Relaxed structures from a DFT study of Hf on Al's site in Al2O3 (R-3c)

They can include metastable forms and reference structures, such as a clean host or a free molecule. Learned potentials proposed many of the starting structures, and made any amorphous part.

A periodic cell (Al75HfO114, charge -2, net moment 1 μB), relaxed in HSE06:
190
Lattice="4.7596 10.9917 -4.3321 7.1393 -9.6178 -4.3321 -11.8989 -1.374 -4.3321" pbc="T T T"
Al -0.02 -0.009 -11.078
Al -0.011 -2.746 -10.589
Al -2.379 1.354 -10.587
Al 2.37 1.374 -10.59
O -3.109 -5.397 -9.754
O -0.915 -4.147 -9.767
O 4.023 -1.259 -9.754
O -0.718 1.273 -9.755
O -3.101 -2.871 -9.745
O 1.651 -2.869 -9.742
O -0.727 -1.26 -9.737
O -3.31 -0.009 -9.737
O 1.46 0.007 -9.743
O 6.193 0.003 -9.733
O 4.018 1.266 -9.745
O -3.1 2.849 -9.737
O 1.648 2.858 -9.745
O -0.928 4.119 -9.746
O -3.143 5.353 -9.738
Al -4.768 -5.505 -8.917
Al 0.007 -5.493 -8.908
Al -2.379 -1.381 -8.868
Al 2.382 -1.375 -8.912
Al 7.147 -1.374 -8.898
Al -4.757 2.744 -8.907
Al 4.755 2.744 -8.904
Al 0.001 2.75 -8.908
Al -2.458 6.846 -8.904
Al 9.522 -0.002 -8.595
Al -4.768 -8.25 -8.423
Al -2.38 -4.148 -8.45
Al 2.395 -4.124 -8.428
Al -4.775 -0.003 -8.441
Al 0.009 0.004 -8.432
Al 4.765 -0.001 -8.426
Al -2.381 4.121 -8.421
Al 2.381 4.141 -8.424
Al -4.779 8.256 -8.415
O -3.93 -1.42 -7.652
O -3.842 -9.621 -7.581
O -6.411 -8.353 -7.578
O -1.675 -8.348 -7.58
O -4.042 -6.772 -7.579
O 0.726 -6.758 -7.577
O -6.238 -5.518 -7.599
O -1.457 -5.507 -7.583
O 3.307 -5.493 -7.572
O -4.073 -4.277 -7.646
O 0.758 -4.258 -7.595
O 5.493 -4.23 -7.587
O -1.572 -2.716 -7.639
O -6.47 -2.643 -7.611
O 3.129 -2.639 -7.595
O 0.964 -1.383 -7.61
O 5.676 -1.38 -7.587
O 10.452 -1.378 -7.57
O -6.425 -0.106 -7.585
O -1.634 -0.061 -7.621
O 3.122 -0.107 -7.582
O 7.862 -0.124 -7.575
O -4.042 1.498 -7.593
O 0.739 1.492 -7.581
O 5.488 1.489 -7.582
O 10.24 1.494 -7.565
O -6.22 2.752 -7.577
O -1.452 2.76 -7.583
O 3.302 2.75 -7.586
O -4.034 4.014 -7.582
O 0.725 4.019 -7.585
O 5.483 4.011 -7.577
O -6.4 5.599 -7.572
O -1.661 5.603 -7.568
O 3.105 5.594 -7.581
O -3.854 6.866 -7.582
O 0.928 6.901 -7.586
O -1.694 8.126 -7.584
O -4.036 9.738 -7.578
O 7.851 -2.661 -7.549
O 8.05 2.77 -7.538
O -6.381 8.125 -7.532
Al -4.858 -2.795 -6.836
Al 0.066 -2.78 -6.755
Al 9.523 -2.734 -6.757
Al -2.387 1.393 -6.756
Al 7.152 1.358 -6.751
Al -7.143 -6.883 -6.735
Al -2.396 -6.865 -6.732
Al 2.38 -6.875 -6.717
Al 4.768 -2.747 -6.745
Al -7.14 1.384 -6.735
Al 2.392 1.38 -6.741
Al -4.767 5.495 -6.734
Al 0.016 5.519 -6.74
Al 4.741 5.5 -6.736
Al -2.379 9.636 -6.736
Al -4.777 -5.49 -6.255
Al 0.012 -5.521 -6.26
Al 4.764 -5.506 -6.259
Al -7.17 -1.357 -6.26
Al 2.389 -1.375 -6.262
Al 7.15 -1.371 -6.265
Al -9.524 2.753 -6.265
Al -4.754 2.753 -6.255
Al 0.004 2.758 -6.263
Al 4.771 2.753 -6.263
Al -2.379 6.878 -6.261
Al 7.126 6.859 -6.257
Al 2.441 -9.638 -6.2
Al 2.395 6.927 -6.21
Hf -2.396 -1.475 -6.006
O -3.626 -3.047 -5.551
O -0.386 -1.454 -5.454
O 1.645 -8.136 -5.399
O 6.418 -8.119 -5.407
O -0.922 -6.881 -5.42
O 3.844 -6.863 -5.402
O -3.107 -5.617 -5.422
O 1.664 -5.632 -5.413
O 6.414 -5.609 -5.424
O -5.658 -4.077 -5.448
O -0.646 -4.043 -5.413
O 4.047 -4.023 -5.418
O 1.557 -2.806 -5.431
O -8.09 -2.736 -5.412
O 6.207 -2.747 -5.422
O -10.255 -1.48 -5.404
O -5.536 -1.471 -5.429
O 4.029 -1.489 -5.425
O -7.892 0.126 -5.421
O 1.708 0.142 -5.416
O 6.386 0.11 -5.437
O -3.243 0.347 -5.393
O -10.441 1.379 -5.416
O -5.72 1.403 -5.411
O -0.922 1.383 -5.425
O 3.852 1.389 -5.415
O -7.881 2.645 -5.412
O 1.659 2.65 -5.423
O 6.407 2.634 -5.411
O -3.098 2.722 -5.424
O -5.482 4.231 -5.415
O -0.716 4.242 -5.414
O 4.033 4.221 -5.413
O -3.303 5.513 -5.414
O 1.46 5.499 -5.416
O 6.222 5.478 -5.415
O 4.052 6.716 -5.366
O -0.737 6.757 -5.415
O 6.417 8.345 -5.402
O 3.993 -9.668 -5.325
O 1.619 8.292 -5.338
O 3.921 9.63 -5.301
Al 4.758 -8.251 -4.554
Al 2.41 -4.162 -4.568
Al -2.362 -4.059 -4.606
Al -9.536 0 -4.572
Al 4.75 -0.002 -4.586
Al 0.072 0.052 -4.55
Al 2.383 4.133 -4.58
Al -2.366 4.158 -4.574
Al 4.757 8.241 -4.555
Al -4.845 0.034 -4.532
Al 2.378 -6.888 -4.081
Al -4.852 -2.798 -4.148
Al 0.079 -2.76 -4.105
Al 4.74 -2.769 -4.107
Al -7.176 1.395 -4.087
Al -2.407 1.435 -4.095
Al 2.404 1.393 -4.093
Al 0.011 5.498 -4.093
Al 4.763 5.496 -4.088
Al -2.383 -1.46 -3.384
O 3.117 -5.4 -3.25
O 0.763 1.283 -3.258
O 0.923 4.116 -3.252
O 3.104 5.377 -3.25
O 0.962 -4.148 -3.246
O 3.115 -2.867 -3.237
O -4.194 -1.26 -3.221
O 0.754 -1.252 -3.227
O -6.272 0.036 -3.25
O 3.298 0.008 -3.247
O -1.413 0.091 -3.235
O -4.045 1.278 -3.212
O -1.644 2.879 -3.248
O 3.116 2.87 -3.25
O -1.447 -2.966 -3.068
Al 2.375 -1.372 -2.39
Al 0.009 2.733 -2.404
Al -0.057 -0.05 -1.878

A periodic cell (Al75HfO114, charge -1), relaxed in HSE06:
190
Lattice="4.7596 10.9917 -4.3321 7.1393 -9.6178 -4.3321 -11.8989 -1.374 -4.3321" pbc="T T T"
Al -0.018 -0.005 -11.085
Al -0.011 -2.741 -10.593
Al -2.38 1.361 -10.593
Al 2.374 1.366 -10.593
O -0.914 -4.135 -9.758
O 4.026 -1.259 -9.752
O -0.72 1.275 -9.758
O -3.105 -5.388 -9.745
O -3.101 -2.863 -9.735
O 1.65 -2.865 -9.745
O -0.728 -1.254 -9.735
O -3.308 -0.004 -9.735
O 1.46 0.004 -9.745
O 6.196 0.001 -9.734
O 4.023 1.264 -9.747
O 1.65 2.843 -9.743
O -3.103 2.86 -9.745
O -0.927 4.122 -9.75
O -3.125 5.372 -9.747
Al -4.761 -5.499 -8.914
Al 0.006 -5.493 -8.911
Al -2.379 -1.374 -8.88
Al 2.384 -1.374 -8.914
Al 7.144 -1.375 -8.892
Al 4.765 2.74 -8.907
Al -4.761 2.751 -8.914
Al -0.004 2.751 -8.911
Al -2.427 6.859 -8.905
Al 9.52 0 -8.596
Al -4.764 -8.248 -8.424
Al -2.374 -4.137 -8.441
Al 2.395 -4.124 -8.431
Al -4.775 0.004 -8.441
Al 0.012 0.012 -8.441
Al 4.766 -0.002 -8.424
Al -2.385 4.136 -8.431
Al 2.379 4.082 -8.42
Al -4.77 8.253 -8.416
O -3.837 -9.621 -7.583
O -1.668 -8.352 -7.581
O -6.411 -8.35 -7.581
O -4.037 -6.769 -7.579
O 0.726 -6.755 -7.579
O -6.226 -5.507 -7.588
O -1.458 -5.503 -7.577
O 3.307 -5.492 -7.575
O -4.049 -4.263 -7.608
O 0.752 -4.256 -7.592
O 5.494 -4.226 -7.584
O -1.584 -2.686 -7.618
O -6.441 -2.645 -7.592
O 3.124 -2.639 -7.588
O -3.913 -1.407 -7.618
O 0.958 -1.376 -7.608
O 5.678 -1.378 -7.581
O 10.451 -1.372 -7.575
O -6.416 -0.107 -7.577
O 3.122 -0.112 -7.58
O 7.865 -0.12 -7.575
O -1.641 -0.029 -7.618
O -4.046 1.517 -7.608
O 0.736 1.489 -7.577
O 5.492 1.487 -7.583
O 10.243 1.493 -7.575
O 3.308 2.731 -7.581
O -6.223 2.759 -7.58
O -1.449 2.779 -7.592
O -4.035 4.024 -7.588
O 0.729 4.005 -7.579
O 5.484 4.007 -7.58
O -6.404 5.605 -7.581
O -1.656 5.609 -7.575
O 3.104 5.556 -7.585
O -3.846 6.87 -7.584
O 0.919 6.862 -7.567
O -1.681 8.127 -7.582
O -4.03 9.735 -7.58
O 7.854 -2.655 -7.545
O 8.053 2.77 -7.545
O -6.386 8.129 -7.545
Al -4.818 -2.799 -6.782
Al 0.075 -2.774 -6.782
Al 9.525 -2.729 -6.753
Al 7.154 1.36 -6.753
Al -2.394 1.451 -6.782
Al -7.142 -6.88 -6.741
Al -2.389 -6.876 -6.736
Al 2.379 -6.873 -6.725
Al 4.771 -2.746 -6.741
Al -7.139 1.386 -6.736
Al 2.391 1.368 -6.736
Al -4.766 5.504 -6.741
Al 0.005 5.496 -6.725
Al 4.745 5.489 -6.734
Al -2.377 9.635 -6.734
Al -4.771 -5.508 -6.263
Al -0.002 -5.509 -6.261
Al 4.768 -5.501 -6.258
Al -7.149 -1.365 -6.261
Al 2.397 -1.378 -6.263
Al 7.152 -1.368 -6.261
Al 4.771 2.746 -6.261
Al -9.522 2.758 -6.261
Al -4.763 2.765 -6.263
Al 0.014 2.752 -6.261
Al -2.378 6.879 -6.258
Al 7.131 6.866 -6.258
Al 2.436 -9.64 -6.198
Al 2.372 6.929 -6.198
Hf -2.379 -1.374 -6.014
O -3.441 -3.008 -5.456
O -0.433 -1.477 -5.456
O -3.263 0.363 -5.456
O 1.65 -8.134 -5.408
O 6.423 -8.114 -5.402
O -0.922 -6.882 -5.419
O 3.838 -6.859 -5.408
O -3.118 -5.655 -5.414
O 1.648 -5.621 -5.414
O 6.417 -5.604 -5.42
O -5.575 -4.046 -5.433
O -0.724 -4.005 -5.428
O 4.05 -4.019 -5.415
O 1.533 -2.805 -5.433
O -8.07 -2.738 -5.414
O 6.214 -2.744 -5.413
O -10.248 -1.483 -5.408
O -5.485 -1.492 -5.428
O 4.034 -1.49 -5.417
O -7.877 0.118 -5.419
O 1.698 0.126 -5.414
O 6.396 0.112 -5.426
O -10.435 1.38 -5.415
O -5.717 1.406 -5.414
O -0.928 1.375 -5.428
O 3.853 1.38 -5.411
O -7.881 2.646 -5.411
O 1.662 2.641 -5.419
O 6.407 2.636 -5.413
O -3.095 2.73 -5.433
O -5.485 4.238 -5.417
O -0.715 4.237 -5.414
O 4.034 4.225 -5.415
O -3.303 5.516 -5.415
O 1.461 5.495 -5.408
O 6.218 5.489 -5.42
O 4.041 6.739 -5.402
O -0.738 6.753 -5.408
O 6.421 8.35 -5.408
O 4 -9.668 -5.343
O 1.614 8.297 -5.343
O 3.907 9.614 -5.343
Al 4.758 -8.247 -4.56
Al 2.414 -4.158 -4.573
Al -9.528 0 -4.575
Al 4.76 -0.005 -4.579
Al 2.385 4.13 -4.575
Al -2.365 4.169 -4.573
Al 4.759 8.248 -4.56
Al -2.37 -4.218 -4.533
Al -4.847 0.04 -4.533
Al 0.08 0.056 -4.533
Al 2.378 -6.884 -4.084
Al -4.824 -2.807 -4.108
Al 0.084 -2.774 -4.108
Al 4.751 -2.76 -4.099
Al -7.172 1.396 -4.088
Al 2.416 1.392 -4.088
Al -2.398 1.46 -4.108
Al 0.014 5.501 -4.084
Al 4.759 5.502 -4.092
Al -2.379 -1.374 -3.355
O 3.113 -5.392 -3.252
O 0.943 -4.146 -3.25
O -6.258 0.03 -3.253
O 0.777 1.283 -3.253
O -1.639 2.889 -3.25
O 3.107 5.386 -3.251
O -1.563 -2.981 -3.219
O 3.111 -2.865 -3.243
O -4.179 -1.277 -3.219
O 0.739 -1.262 -3.235
O 3.307 0.002 -3.247
O -1.395 0.137 -3.219
O -4.035 1.27 -3.235
O 3.121 2.873 -3.249
O 0.928 4.119 -3.248
Al 2.378 -1.37 -2.393
Al 0.014 2.738 -2.402
Al -0.046 -0.037 -1.866

A periodic cell (Al75HfO114, charge +1), relaxed in HSE06:
190
Lattice="4.7596 10.9917 -4.3321 7.1393 -9.6178 -4.3321 -11.8989 -1.374 -4.3321" pbc="T T T"
Al 0.001 0.003 -11.084
Al 0.005 -2.752 -10.597
Al -2.378 1.38 -10.597
Al 2.38 1.371 -10.588
O -0.92 -4.129 -9.757
O -3.106 -2.865 -9.757
O -0.724 -1.258 -9.757
O -3.307 0.001 -9.757
O 6.221 0 -9.753
O -0.723 1.267 -9.757
O -0.926 4.121 -9.752
O -3.111 -5.384 -9.748
O 1.651 -2.86 -9.749
O 4.034 -1.26 -9.747
O 1.459 -0.003 -9.748
O 4.031 1.261 -9.745
O -3.108 2.859 -9.75
O 1.651 2.851 -9.744
O -3.115 5.38 -9.75
Al -2.379 -1.374 -8.978
Al -4.765 -5.5 -8.908
Al 0.005 -5.497 -8.911
Al 2.387 -1.377 -8.908
Al 7.138 -1.376 -8.907
Al 4.76 2.744 -8.9
Al -4.759 2.755 -8.908
Al 0 2.752 -8.911
Al -2.403 6.865 -8.905
Al -4.759 -8.244 -8.421
Al -2.378 -4.144 -8.446
Al 2.396 -4.127 -8.436
Al -4.779 0.01 -8.446
Al 0.019 0.012 -8.446
Al 4.76 0 -8.421
Al 9.52 0 -8.421
Al -2.383 4.138 -8.436
Al 2.379 4.095 -8.419
Al -4.763 8.249 -8.419
O -3.837 -9.617 -7.583
O -6.411 -8.357 -7.585
O -1.657 -8.354 -7.577
O -4.032 -6.759 -7.579
O 0.724 -6.759 -7.577
O -6.218 -5.498 -7.587
O -1.457 -5.496 -7.577
O 3.308 -5.495 -7.581
O 0.75 -4.257 -7.592
O -4.031 -4.238 -7.583
O 5.493 -4.232 -7.584
O -1.591 -2.657 -7.627
O -6.441 -2.642 -7.592
O 3.111 -2.637 -7.587
O 7.87 -2.634 -7.584
O -3.884 -1.415 -7.627
O 0.927 -1.373 -7.583
O 5.684 -1.374 -7.585
O 10.443 -1.373 -7.585
O -6.41 -0.112 -7.577
O -1.662 -0.05 -7.627
O 3.111 -0.113 -7.579
O 7.869 -0.113 -7.585
O -4.033 1.489 -7.583
O 0.729 1.485 -7.577
O 5.488 1.485 -7.583
O 10.247 1.486 -7.585
O -6.216 2.75 -7.579
O 3.305 2.741 -7.577
O 8.063 2.745 -7.584
O -1.447 2.777 -7.592
O -4.031 4.012 -7.587
O 0.733 4.005 -7.577
O 5.488 4.007 -7.577
O -6.41 5.609 -7.585
O -1.654 5.612 -7.581
O 3.111 5.595 -7.576
O -3.84 6.872 -7.584
O 0.922 6.853 -7.558
O -6.413 8.132 -7.584
O -1.662 8.133 -7.577
O -4.032 9.732 -7.577
Al -4.843 -2.802 -6.762
Al 0.09 -2.794 -6.762
Al 9.522 -2.75 -6.752
Al 7.137 1.373 -6.752
Al -2.384 1.474 -6.762
Al -7.141 -6.872 -6.746
Al -2.384 -6.873 -6.735
Al 2.375 -6.859 -6.73
Al 4.763 -2.749 -6.746
Al -7.139 1.38 -6.735
Al 2.386 1.371 -6.735
Al -4.759 5.498 -6.746
Al -0.006 5.485 -6.73
Al 4.763 5.488 -6.73
Al -2.388 9.619 -6.73
Al -4.763 -5.511 -6.257
Al -0.005 -5.511 -6.257
Al 4.762 -5.498 -6.257
Al -7.149 -1.362 -6.257
Al 2.395 -1.37 -6.257
Al 7.134 -1.376 -6.264
Al -9.521 2.749 -6.256
Al 4.762 2.749 -6.256
Al -4.77 2.759 -6.257
Al 0.016 2.75 -6.257
Al -2.379 6.872 -6.257
Al 7.138 6.869 -6.257
Al 2.38 -9.609 -6.238
Al 2.373 6.865 -6.238
Hf -2.379 -1.374 -6.141
O 4.034 -9.731 -5.42
O 1.648 -8.131 -5.406
O 6.41 -8.136 -5.421
O -0.925 -6.873 -5.409
O 3.836 -6.868 -5.414
O -3.112 -5.631 -5.408
O 1.646 -5.612 -5.414
O 6.412 -5.611 -5.415
O -5.528 -4.028 -5.424
O -0.729 -3.996 -5.424
O 4.038 -4.014 -5.418
O -3.376 -2.898 -5.379
O 1.493 -2.774 -5.424
O -8.062 -2.741 -5.414
O 6.218 -2.748 -5.417
O -10.244 -1.483 -5.406
O -5.474 -1.492 -5.424
O -0.561 -1.476 -5.379
O 4.034 -1.489 -5.42
O -7.869 0.116 -5.409
O 1.674 0.12 -5.408
O 6.404 0.114 -5.425
O -3.2 0.251 -5.379
O -10.442 1.375 -5.413
O -5.7 1.389 -5.408
O -0.934 1.365 -5.424
O 3.846 1.378 -5.411
O -7.875 2.641 -5.411
O 1.656 2.635 -5.409
O 6.413 2.638 -5.416
O -3.103 2.679 -5.424
O -5.487 4.237 -5.42
O -0.722 4.231 -5.414
O 4.033 4.234 -5.413
O -3.301 5.504 -5.418
O 1.459 5.492 -5.406
O 6.215 5.497 -5.415
O -0.729 6.756 -5.414
O 4.029 6.761 -5.421
O 1.652 8.358 -5.42
O 6.413 8.356 -5.414
O 3.835 9.616 -5.42
Al 4.76 -8.241 -4.575
Al 2.397 -4.141 -4.573
Al -9.521 0.002 -4.568
Al 4.757 -0.003 -4.579
Al -2.371 4.145 -4.573
Al 2.384 4.123 -4.568
Al 4.763 8.242 -4.575
Al -2.364 -4.197 -4.528
Al -4.832 0.024 -4.528
Al 0.058 0.051 -4.528
Al 2.378 -6.876 -4.087
Al -4.789 -2.782 -4.066
Al 0.045 -2.757 -4.066
Al 4.748 -2.759 -4.104
Al -7.161 1.389 -4.087
Al -2.394 1.417 -4.066
Al 2.405 1.386 -4.087
Al 0.007 5.496 -4.087
Al 4.76 5.495 -4.089
O 3.108 -5.388 -3.252
O -1.649 -2.851 -3.277
O -4.023 -1.268 -3.277
O -1.465 -0.004 -3.277
O 3.11 5.384 -3.251
O 0.927 -4.132 -3.245
O 3.107 -2.865 -3.249
O 0.744 -1.255 -3.226
O -6.228 0.005 -3.244
O 3.305 0.005 -3.245
O -4.044 1.271 -3.226
O 0.739 1.27 -3.244
O -1.644 2.868 -3.245
O 3.114 2.865 -3.245
O 0.926 4.122 -3.245
Al -2.379 -1.374 -2.396
Al 2.393 -1.374 -2.397
Al 0.006 2.754 -2.398
Al 0.009 -0.004 -1.905

A periodic cell (Al75HfO114, net moment 1 μB), relaxed in HSE06:
190
Lattice="4.7596 10.9917 -4.3321 7.1393 -9.6178 -4.3321 -11.8989 -1.374 -4.3321" pbc="T T T"
Al -0.004 0.003 -11.082
Al -0.003 -2.745 -10.595
Al -2.38 1.369 -10.595
Al 2.379 1.37 -10.594
O -3.109 -5.386 -9.754
O -0.916 -4.137 -9.772
O -3.101 -2.863 -9.753
O 1.65 -2.858 -9.755
O -0.729 -1.255 -9.753
O 4.033 -1.258 -9.753
O -3.307 -0.005 -9.753
O 1.461 0 -9.754
O 6.217 0.002 -9.753
O -0.718 1.274 -9.772
O 4.031 1.262 -9.751
O -3.108 2.857 -9.755
O -0.927 4.12 -9.755
O -3.121 5.375 -9.751
O 1.652 2.848 -9.748
Al -4.761 -5.5 -8.912
Al 0.006 -5.496 -8.914
Al -2.379 -1.374 -8.896
Al 2.385 -1.375 -8.912
Al 7.141 -1.373 -8.912
Al 4.76 2.743 -8.906
Al -4.761 2.752 -8.912
Al -0.002 2.752 -8.914
Al -2.41 6.863 -8.909
Al -4.76 -8.246 -8.426
Al -2.373 -4.141 -8.444
Al 2.396 -4.124 -8.436
Al -4.778 0.004 -8.444
Al 0.014 0.015 -8.444
Al 4.763 0 -8.426
Al 9.52 0 -8.449
Al -2.385 4.135 -8.436
Al 2.378 4.096 -8.425
Al -4.766 8.251 -8.424
O -3.836 -9.619 -7.589
O -6.412 -8.359 -7.59
O -1.658 -8.355 -7.582
O -4.033 -6.766 -7.584
O 0.725 -6.758 -7.581
O -6.222 -5.506 -7.594
O -1.456 -5.505 -7.584
O 3.309 -5.49 -7.58
O -4.039 -4.253 -7.599
O 0.753 -4.258 -7.593
O 5.497 -4.23 -7.587
O -1.568 -2.695 -7.637
O -6.442 -2.645 -7.593
O 3.121 -2.636 -7.594
O 7.874 -2.634 -7.586
O -3.928 -1.416 -7.637
O 0.945 -1.372 -7.599
O 5.687 -1.375 -7.59
O 10.442 -1.371 -7.593
O -6.418 -0.108 -7.584
O 3.118 -0.111 -7.584
O 7.872 -0.113 -7.593
O -1.64 -0.011 -7.637
O -4.042 1.503 -7.599
O 0.737 1.49 -7.584
O 5.49 1.486 -7.589
O 10.247 1.484 -7.593
O 3.307 2.741 -7.582
O 8.063 2.742 -7.586
O -6.221 2.755 -7.584
O -1.448 2.78 -7.593
O -4.036 4.02 -7.594
O 0.732 4.006 -7.581
O 5.488 4.008 -7.582
O -6.411 5.612 -7.59
O -1.658 5.61 -7.58
O 3.108 5.588 -7.582
O 0.916 6.849 -7.555
O -3.843 6.874 -7.587
O -6.414 8.135 -7.586
O -1.662 8.131 -7.582
O -4.031 9.732 -7.582
Al -4.826 -2.8 -6.764
Al 0.08 -2.781 -6.764
Al -2.39 1.458 -6.764
Al -7.141 -6.877 -6.747
Al -2.386 -6.875 -6.739
Al 2.375 -6.859 -6.732
Al 4.768 -2.747 -6.747
Al 9.525 -2.745 -6.749
Al -7.139 1.382 -6.739
Al 2.389 1.37 -6.739
Al 7.141 1.368 -6.749
Al -4.763 5.502 -6.747
Al -0.006 5.485 -6.732
Al 4.76 5.49 -6.738
Al -2.383 9.621 -6.738
Al -4.767 -5.507 -6.261
Al -0.005 -5.506 -6.261
Al 4.765 -5.5 -6.262
Al -7.144 -1.364 -6.261
Al 2.395 -1.376 -6.261
Al 7.145 -1.373 -6.262
Al 0.013 2.748 -6.261
Al 4.764 2.749 -6.261
Al -9.521 2.751 -6.261
Al -4.764 2.761 -6.261
Al -2.378 6.875 -6.262
Al 7.135 6.868 -6.262
Al 2.383 -9.612 -6.247
Al 2.374 6.869 -6.247
Hf -2.379 -1.374 -6.105
O 4.037 -9.729 -5.431
O 1.648 -8.134 -5.408
O 6.414 -8.132 -5.421
O -0.923 -6.876 -5.415
O 3.839 -6.868 -5.415
O -3.114 -5.642 -5.413
O 1.648 -5.618 -5.416
O 6.415 -5.611 -5.421
O -5.557 -4.041 -5.434
O -0.728 -4.005 -5.422
O 4.046 -4.018 -5.419
O -3.428 -2.958 -5.404
O 1.52 -2.793 -5.434
O -8.068 -2.74 -5.416
O 6.22 -2.747 -5.423
O -10.246 -1.482 -5.408
O -5.482 -1.488 -5.422
O -0.483 -1.49 -5.404
O 4.036 -1.49 -5.423
O -7.872 0.116 -5.415
O 1.685 0.124 -5.413
O 6.396 0.114 -5.44
O -3.226 0.326 -5.404
O -10.44 1.375 -5.419
O -5.708 1.397 -5.413
O -0.926 1.371 -5.422
O 3.848 1.38 -5.416
O -7.878 2.642 -5.416
O 1.658 2.638 -5.415
O 6.41 2.638 -5.422
O -3.1 2.712 -5.434
O -5.486 4.24 -5.423
O -0.717 4.235 -5.416
O 4.032 4.233 -5.419
O -3.302 5.512 -5.419
O 1.461 5.493 -5.408
O 6.214 5.495 -5.421
O -0.73 6.757 -5.415
O 4.03 6.756 -5.421
O 1.649 8.36 -5.431
O 6.413 8.354 -5.415
O 3.836 9.613 -5.431
Al 4.761 -8.245 -4.579
Al 2.402 -4.146 -4.577
Al -9.522 0.002 -4.574
Al 4.758 -0.005 -4.582
Al 2.384 4.124 -4.574
Al -2.369 4.152 -4.577
Al 4.759 8.244 -4.579
Al -2.376 -4.188 -4.542
Al -4.818 0.03 -4.542
Al 0.057 0.036 -4.542
Al 2.378 -6.88 -4.091
Al -4.785 -2.784 -4.085
Al 0.045 -2.753 -4.085
Al 4.752 -2.76 -4.104
Al -7.159 1.389 -4.093
Al -2.397 1.414 -4.085
Al 2.404 1.384 -4.093
Al 0.011 5.499 -4.091
Al 4.759 5.498 -4.094
O 3.109 -5.392 -3.255
O 0.93 -4.132 -3.25
O -1.638 -2.881 -3.265
O -4.054 -1.263 -3.265
O -1.445 0.021 -3.265
O -1.644 2.87 -3.25
O 3.114 2.866 -3.25
O 3.108 5.385 -3.257
O 3.111 -2.868 -3.248
O 0.751 -1.258 -3.223
O -6.232 0.011 -3.25
O 3.305 0.004 -3.249
O -4.044 1.279 -3.223
O 0.748 1.271 -3.25
O 0.926 4.122 -3.249
Al -2.379 -1.374 -2.465
Al 2.393 -1.375 -2.4
Al 0.006 2.75 -2.406
Al 0.005 -0.005 -1.915
